Relaxed surfaces of Te2In2S (R3m)

Miller indices refer to the conventional cell with roughly a = 4.2 Å, c = 30.3 Å. A slab's termination, or an adsorbate's site, needn't be the most stable one. Unless it was free, the lattice is the bulk crystal's, which may come from another functional.

A (0001) slab (4 In, 2 S and 4 Te atoms), relaxed in r2SCAN+rVV10 with the first 4 atoms held:
10
Lattice="4.228 0 0 -2.114 3.6616 0 0 0 31.1598" pbc="T T F"
In 2.114 1.221 12.435
Te 0 0 13.947
Te 0 2.441 17.212
In 2.114 1.221 18.591
Te 0 0 7.138
In 0 2.441 8.534
S 0 2.441 10.931
S 2.114 1.221 20.989
In 0 0 22.499
Te 0 2.441 23.981

A (11-20) slab (12 In, 6 S and 12 Te atoms), relaxed in r2SCAN+rVV10:
30
Lattice="7.3232 0 0 2.4411 10.0424 0 0 0 24.9101" pbc="T T F"
S 3.893 3.393 6.074
Te 7.164 0.758 6.757
Te 7.764 5.189 6.935
In 1.873 2.567 7.118
In 5.097 4.663 7.754
Te 3.234 0.542 8.927
In 5.905 1.291 9.146
Te 3.768 6.789 9.082
In 8.588 5.499 9.573
S 5.981 3.66 9.909
Te 7.146 0.103 11.418
In 2.274 1.464 11.351
S 2.292 3.954 11.415
Te 7.179 7.034 11.404
In 4.732 5.385 11.459
Te 3.484 0.103 13.492
S 5.953 3.954 13.495
In 8.394 5.385 13.451
Te 3.518 7.034 13.506
In 5.936 1.464 13.559
S 2.319 3.66 15.001
In 4.927 5.499 15.337
In 2.243 1.291 15.764
Te 7.43 6.789 15.828
Te 6.895 0.542 15.983
In 1.435 4.663 17.156
In 5.534 2.567 17.792
Te 4.103 5.189 17.975
Te 3.503 0.758 18.153
S 7.554 3.393 18.836

A (11-23) slab (12 In, 6 S and 12 Te atoms), relaxed in r2SCAN+rVV10 with the first 10 atoms held:
30
Lattice="7.3232 0 0 -1.2205 10.2625 0 0 0 26.0795" pbc="T T F"
Te 6.103 9.421 11.307
In 2.441 0.507 11.591
S 2.441 2.876 12.09
In 4.882 4.31 12.392
Te 0 5.79 12.703
Te 2.441 8.985 13.376
In 6.103 0.072 13.66
S 6.103 2.44 14.159
In 1.221 3.875 14.461
Te 3.662 5.355 14.772
S 4.016 3.375 6.745
Te -0.051 0.694 6.861
In 2.023 2.318 7.616
Te 0.579 4.96 7.938
In 5.232 4.297 8.63
Te 2.132 10.256 9.015
In 6.024 0.716 9.312
Te 3.88 6.123 10.339
S 6.097 2.883 10.55
In 1.398 4.699 10.572
S 2.437 1.802 15.557
Te 5.814 8.806 15.797
In 1.157 9.585 15.845
In 5.077 3.512 16.285
Te 0.242 4.713 17.066
In 1.578 2.335 17.875
In 5.7 0.091 18.019
Te 2.435 8.519 18.039
Te 4.255 2.624 18.78
S 0.382 0.712 19.226

A (11-26) slab (12 In, 6 S and 12 Te atoms), relaxed in r2SCAN+rVV10 with the first 14 atoms held:
30
Lattice="7.3232 0 0 2.4411 10.8961 0 0 0 26.7117" pbc="T T F"
Te 2.441 9.283 11.067
In 1.221 4.06 11.161
In 4.882 10.554 11.602
Te 3.662 5.454 11.748
S 2.441 1.888 12.541
Te 6.103 8.463 13.015
In 4.882 3.239 13.11
In 8.544 9.733 13.55
Te 7.323 4.633 13.697
S 6.103 1.068 14.489
Te 2.441 7.643 14.963
In 1.221 2.419 15.058
In 4.882 8.913 15.498
Te 3.662 3.813 15.645
Te 7.226 0.899 7.01
S 3.842 3.704 7.547
In 2.038 2.216 8.052
Te 7.691 4.98 8.739
Te 5.824 10.611 8.963
In 6.056 0.361 9.446
In 5.098 4.223 9.573
S 6.107 2.333 10.979
S 2.557 0.382 15.774
In 5.106 1.751 16.831
Te 6.153 7.18 17.255
In 8.372 8.729 17.461
Te 7.598 2.791 17.794
In 1.679 0.363 18.182
S 2.933 9.242 18.861
Te 4.365 0.244 19.024
